Relaxed structures: C2/c Ta2O5(111) on C2/c SrGeO3(10-1)

2 cells of Ta2O5(111) on 1 of SrGeO3(10-1), with [01-1] along [010]; the film is strained by +1.5% and −4.3% in the plane and +0.5% along its normal. The learned potential PET-MAD placed the film on the substrate, for up to three pairs of terminations. DFT then relaxed up to 6 Å on each side of the interface, with the rest of the substrate held and the rest of the film rigid, and the same atoms of each slab alone.

The interface (24 Ge, 192 O, 24 Sr and 48 Ta atoms), relaxed in r2SCAN+rVV10:
288
Lattice="7.2284 0 0 0 13.4565 0 0 0 53.76" pbc="T T F"
O 2.701 3.587 6.932
O 0.887 10.297 6.934
Sr 1.647 1.735 8.077
Sr 1.971 8.466 8.081
Ge 3.21 4.61 8.172
Ge 0.399 11.334 8.171
O 4.993 4.684 8.46
O 5.847 11.419 8.469
O 2.81 6.244 8.573
O 0.81 12.968 8.562
O 6.716 2.321 8.7
O 4.133 9.049 8.695
Ge 6.03 3.668 9.495
Ge 4.813 10.395 9.497
Sr 5.494 0.265 9.622
O 2.51 3.733 9.641
Sr 5.349 6.991 9.619
O 1.106 10.461 9.638
O 2.961 1.074 10.24
O 0.655 7.802 10.24
O 6.78 4.888 10.448
O 4.06 11.611 10.452
O 5.05 2.774 10.728
O 5.793 9.5 10.729
Ge 3.271 2.663 10.848
Ge 0.344 9.392 10.847
Sr 1.723 5.704 11.113
Sr 1.89 12.432 11.111
O 4.278 6.532 11.685
O 6.565 13.261 11.685
O 2.931 3.456 12.329
O 0.683 10.186 12.327
Sr 5.456 4.34 12.832
Sr 5.387 11.068 12.832
Ge 6.877 0.681 13.127
Ge 3.966 7.41 13.127
O 1.442 0.591 13.278
O 2.172 7.319 13.278
O 0.438 5.17 13.469
O 3.176 11.898 13.469
O 6.527 2.285 13.619
O 4.316 9.014 13.619
Sr 1.807 3.048 14.431
Ge 1.121 6.412 14.431
O 4.713 6.412 14.431
Sr 1.807 9.776 14.431
Ge 2.493 13.14 14.431
O 6.129 13.14 14.431
O 4.316 3.811 15.242
O 6.527 10.539 15.242
O 3.176 0.926 15.393
O 0.438 7.654 15.393
O 2.172 5.506 15.584
O 1.442 12.234 15.584
Ge 3.966 5.415 15.736
Ge 6.877 12.143 15.736
Sr 5.387 1.756 16.031
Sr 5.456 8.484 16.031
O 0.677 2.599 16.569
O 2.937 9.327 16.569
O 4.291 6.315 17.166
O 6.552 13.043 17.166
Sr 1.841 0.43 17.705
Sr 1.773 7.158 17.705
Ge 0.352 3.499 18
Ge 3.263 10.227 18
O 5.786 3.408 18.151
O 5.057 10.136 18.151
O 4.052 1.26 18.342
O 6.79 7.988 18.342
O 0.702 5.103 18.493
O 2.913 11.831 18.493
O 1.099 2.502 19.304
Ge 4.736 2.502 19.304
Sr 5.421 5.866 19.304
O 2.515 9.23 19.304
Ge 6.107 9.23 19.304
Sr 5.421 12.594 19.304
O 2.913 6.628 20.116
O 0.702 13.357 20.116
O 4.052 3.744 20.266
O 6.79 10.472 20.266
O 5.786 1.595 20.457
O 5.057 8.323 20.457
Ge 0.352 1.504 20.609
Ge 3.263 8.233 20.609
Sr 1.841 4.574 20.904
Sr 1.773 11.302 20.904
O 4.225 12.209 21.331
O 6.5 5.411 21.46
O 0.705 2.389 22.032
O 2.916 9.106 22.049
Sr 5.33 3.27 22.593
Sr 5.537 9.927 22.568
Ge 3.88 13.034 22.789
Ge 6.918 6.266 22.895
O 1.462 6.112 22.989
O 2.147 12.73 23.036
O 4.144 1.175 23.369
O 3.141 4.002 23.388
O 6.594 7.884 23.389
O 0.481 10.638 23.566
O 4.716 12.003 23.985
Sr 1.687 1.939 24.174
O 6.263 5.319 24.242
Sr 1.825 8.601 24.215
Ge 2.414 5.272 24.29
Ge 1.174 11.981 24.374
O 6.523 2.677 24.765
O 4.278 9.398 24.856
O 3.073 6.645 25.034
O 0.431 13.379 24.951
Ge 4.108 11.022 25.337
O 1.391 4.396 25.492
Sr 5.526 0.632 25.565
Ge 6.786 4.17 25.584
Sr 5.22 7.27 25.639
O 2.362 11.286 25.628
O 5.341 4.812 26.497
O 5.188 11.765 26.473
O 6.826 7.764 27.349
O 0.083 10.604 27.316
O 0.008 3.738 27.408
O 6.841 1.058 27.468
O 2.323 2.245 27.805
O 2.225 8.908 27.792
O 1.798 6.052 28.032
Ta 1.849 10.811 28.125
O 1.873 12.794 28.072
Ta 1.806 4.083 28.173
O 3.78 10.919 28.327
Ta 5.686 11.033 28.252
Ta 5.543 4.34 28.384
O 4.399 0.561 28.545
O 3.708 4.399 28.496
O 4.399 7.284 28.477
Ta 2.616 0.751 29.035
Ta 2.602 7.461 28.986
Ta 6.319 7.61 29.046
Ta 6.313 0.847 29.132
O 6.374 5.682 29.309
O 6.334 12.363 29.32
O 5.68 2.742 29.447
O 5.711 9.479 29.416
O 1.299 10.63 29.844
O 1.24 3.909 29.861
O 0.801 1.311 29.993
O 0.793 8.026 29.953
O 3.19 8.901 30.54
O 3.179 2.207 30.563
O 2.668 6.346 30.695
O 2.682 13.082 30.716
O 5.445 0.763 31.2
O 5.456 7.486 31.17
O 4.826 4.621 31.397
Ta 1.328 9.4 31.446
Ta 4.848 9.4 31.448
O 4.813 11.334 31.424
Ta 1.327 2.674 31.492
Ta 4.85 2.689 31.463
O 6.789 2.936 31.888
O 6.793 9.655 31.86
O 0.242 5.769 32.001
O 0.243 12.5 31.999
O 2.22 4.064 32.439
Ta 2.158 5.982 32.42
Ta 5.7 5.973 32.432
O 2.213 10.776 32.433
Ta 2.156 12.686 32.432
Ta 5.694 12.685 32.438
O 1.534 1.214 32.752
O 1.534 7.943 32.752
O 4.338 2.365 33.172
O 4.338 9.093 33.172
O 3.852 6.507 33.305
O 3.852 13.235 33.305
O 6.236 0.665 33.916
O 6.236 7.394 33.916
O 5.745 4.807 34.055
O 5.745 11.536 34.055
O 1.324 5.957 34.472
O 1.324 12.685 34.472
O 0.672 3.095 34.745
O 0.672 9.823 34.745
Ta 0.714 1.182 34.754
Ta 4.381 1.222 34.776
Ta 0.714 7.91 34.754
Ta 4.381 7.95 34.776
O 2.62 1.4 35.24
O 2.62 8.128 35.24
O 3.295 4.265 35.3
O 3.295 10.994 35.3
O 5.245 2.574 35.796
Ta 1.537 4.443 35.769
Ta 5.2 4.486 35.796
O 5.245 9.302 35.796
Ta 1.537 11.171 35.769
Ta 5.2 11.214 35.796
O 4.591 6.441 36.069
O 4.591 13.169 36.069
O 0.167 0.863 36.49
O 0.167 7.591 36.49
O 6.909 5.005 36.623
O 6.909 11.733 36.623
O 2.065 5.892 37.234
O 2.065 12.62 37.234
O 1.573 3.305 37.373
O 1.573 10.034 37.373
O 4.381 4.455 37.79
O 4.381 11.183 37.79
O 3.729 1.593 38.062
Ta 0.21 6.448 38.094
Ta 3.771 6.408 38.072
O 3.729 8.321 38.062
Ta 3.771 13.137 38.072
Ta 0.21 13.176 38.094
O 6.352 2.763 38.617
O 5.677 6.626 38.558
O 6.352 9.492 38.617
O 5.677 13.355 38.558
O 1.074 1.072 39.114
Ta 4.594 2.941 39.087
Ta 1.028 2.984 39.114
O 1.074 7.8 39.114
Ta 1.028 9.712 39.114
Ta 4.594 9.669 39.087
O 0.42 4.939 39.387
O 0.42 11.667 39.387
O 3.224 6.089 39.808
O 3.224 12.817 39.808
O 2.737 3.503 39.941
O 2.737 10.231 39.941
O 5.122 4.39 40.551
O 5.122 11.118 40.551
O 4.63 1.803 40.691
O 4.63 8.532 40.691
O 0.21 2.953 41.108
O 0.21 9.681 41.108
O 6.792 0.133 41.449
Ta 3.27 4.915 41.415
Ta 6.83 4.946 41.402
O 6.792 6.861 41.449
Ta 3.27 11.643 41.415
Ta 6.83 11.675 41.402
O 2.159 1.248 41.944
O 1.51 5.144 41.884
O 2.159 7.976 41.944
O 1.51 11.872 41.884
Ta 0.422 1.508 42.443
Ta 4.11 1.453 42.409
O 4.163 6.263 42.408
Ta 0.422 8.236 42.443
Ta 4.11 8.181 42.409
O 4.163 12.991 42.408
O 3.442 3.433 42.768
O 3.442 10.161 42.768
O 6.31 4.607 43.119
O 6.31 11.336 43.119
O 5.771 2.01 43.261
O 5.771 8.739 43.261
O 0.983 2.946 43.934
O 0.983 9.674 43.934
O 0.338 0.341 44.152
O 0.338 7.07 44.152
O 3.255 1.287 44.251
O 3.255 8.016 44.251
Ta 2.741 3.448 44.796
Ta 6.398 3.509 44.796
Ta 2.741 10.177 44.796
Ta 6.398 10.237 44.796
O 4.585 3.607 45.122
O 4.585 10.336 45.122
O 2.588 5.307 45.179
O 2.588 12.036 45.179
Ta 6.907 0.197 45.857
Ta 3.023 0.39 45.86
O 6.83 4.955 45.865
Ta 6.907 6.925 45.857
Ta 3.023 7.118 45.86
O 6.83 11.683 45.865
O 6.64 2.081 46.044
O 6.64 8.809 46.044
O 4.797 0.114 46.336
O 2.567 2.347 46.304
O 4.797 6.843 46.336
O 2.567 9.075 46.304
O 1.275 0.157 46.821
O 1.275 6.885 46.821

The strained slab of C2/c Ta2O5(111) alone (120 O and 48 Ta atoms), relaxed in r2SCAN+rVV10:
168
Lattice="7.2284 0 0 0 13.4565 0 0 0 33.6" pbc="T T F"
O 0.448 4.002 6.894
O 0.448 10.73 6.895
O 6.409 1.794 7.431
O 4.165 4.037 7.402
O 6.409 8.522 7.431
O 4.165 10.765 7.402
O 2.309 2.073 7.686
O 2.309 8.801 7.686
Ta 5.939 3.76 7.87
Ta 2.046 3.957 7.859
O 2.113 5.933 7.863
Ta 5.939 10.488 7.87
Ta 2.046 10.685 7.86
O 2.113 12.661 7.863
O 4.375 0.541 8.609
O 6.373 5.57 8.574
O 4.375 7.269 8.609
O 6.373 12.298 8.574
Ta 2.563 0.646 8.928
Ta 6.223 0.705 8.942
Ta 2.563 7.374 8.928
Ta 6.223 7.433 8.942
O 5.689 2.855 9.471
O 5.689 9.583 9.471
O 1.377 3.811 9.561
O 1.377 10.54 9.561
O 0.75 1.213 9.81
O 0.75 7.941 9.81
O 3.19 2.145 10.46
O 3.19 8.873 10.461
O 2.645 6.274 10.608
O 2.645 13.002 10.608
O 5.513 0.725 10.97
O 5.513 7.453 10.97
Ta 1.317 2.639 11.282
Ta 4.851 2.701 11.322
O 4.793 4.622 11.312
Ta 1.317 9.367 11.282
Ta 4.851 9.429 11.322
O 4.793 11.35 11.312
O 6.803 2.915 11.764
O 6.803 9.643 11.764
O 0.225 5.735 11.852
O 0.225 12.463 11.852
O 2.178 4.021 12.275
Ta 2.136 5.934 12.328
Ta 5.691 5.963 12.312
O 2.178 10.749 12.275
Ta 2.136 12.662 12.328
Ta 5.691 12.692 12.312
O 1.528 1.202 12.62
O 1.528 7.93 12.62
O 4.332 2.352 13.04
O 4.332 9.08 13.04
O 3.845 6.494 13.174
O 3.845 13.223 13.174
O 6.23 0.653 13.784
O 6.23 7.381 13.784
O 5.738 4.795 13.924
O 5.738 11.523 13.924
O 1.318 5.944 14.34
O 1.318 12.673 14.34
Ta 0.708 1.169 14.622
Ta 4.375 1.209 14.644
O 0.666 3.082 14.613
Ta 0.708 7.897 14.622
Ta 4.375 7.937 14.644
O 0.666 9.81 14.613
O 2.614 1.387 15.108
O 2.614 8.115 15.108
O 3.289 4.253 15.168
O 3.289 10.981 15.168
Ta 1.531 4.43 15.637
Ta 1.531 11.158 15.637
O 5.239 2.561 15.664
Ta 5.194 4.473 15.664
O 5.239 9.289 15.664
Ta 5.194 11.201 15.664
O 4.585 6.428 15.938
O 4.585 13.156 15.938
O 0.161 0.85 16.358
O 0.161 7.578 16.358
O 6.902 4.992 16.491
O 6.902 11.721 16.491
O 2.058 5.879 17.102
O 2.058 12.607 17.102
O 1.567 3.293 17.241
O 1.567 10.021 17.241
O 4.375 4.442 17.658
O 4.375 11.171 17.658
O 3.723 1.58 17.931
Ta 3.765 6.396 17.94
O 3.723 8.308 17.931
Ta 3.765 13.124 17.94
Ta 0.203 6.435 17.962
Ta 0.203 13.164 17.962
O 5.671 6.613 18.426
O 5.671 13.342 18.426
O 6.346 2.751 18.486
O 6.346 9.479 18.486
O 1.068 1.059 18.982
Ta 4.588 2.928 18.955
Ta 1.022 2.971 18.982
O 1.068 7.787 18.982
Ta 1.022 9.699 18.982
Ta 4.588 9.656 18.955
O 0.414 4.926 19.255
O 0.414 11.654 19.255
O 3.218 6.076 19.676
O 3.218 12.804 19.676
O 2.731 3.49 19.809
O 2.731 10.219 19.809
O 5.115 4.377 20.42
O 5.115 11.105 20.42
O 4.624 1.791 20.559
O 4.624 8.519 20.559
O 0.204 2.94 20.976
O 0.204 9.669 20.976
O 6.786 0.12 21.317
Ta 3.264 4.902 21.283
Ta 6.824 4.933 21.27
O 6.786 6.848 21.317
Ta 3.264 11.63 21.283
Ta 6.824 11.662 21.27
O 2.153 1.235 21.812
O 1.503 5.131 21.752
O 2.153 7.964 21.812
O 1.503 11.859 21.752
Ta 4.104 1.44 22.277
Ta 0.416 1.495 22.311
O 4.157 6.25 22.276
Ta 0.416 8.223 22.311
Ta 4.104 8.169 22.277
O 4.157 12.979 22.276
O 3.436 3.42 22.637
O 3.436 10.148 22.637
O 6.304 4.595 22.987
O 6.304 11.323 22.987
O 5.765 1.997 23.129
O 5.765 8.726 23.129
O 0.977 2.933 23.802
O 0.977 9.661 23.802
O 0.332 0.328 24.02
O 0.332 7.057 24.02
O 3.249 1.275 24.12
O 3.249 8.003 24.12
Ta 2.735 3.435 24.664
Ta 6.391 3.496 24.665
Ta 2.735 10.164 24.664
Ta 6.391 10.224 24.665
O 4.579 3.595 24.991
O 2.582 5.295 25.048
O 4.579 10.323 24.991
O 2.582 12.023 25.048
Ta 6.9 0.184 25.726
Ta 3.017 0.377 25.728
O 6.824 4.942 25.733
Ta 6.9 6.912 25.726
Ta 3.017 7.105 25.728
O 6.824 11.67 25.733
O 6.634 2.068 25.912
O 6.634 8.796 25.912
O 4.791 0.102 26.204
O 2.56 2.334 26.172
O 4.791 6.83 26.204
O 2.56 9.062 26.172
O 1.269 0.144 26.689
O 1.269 6.872 26.689
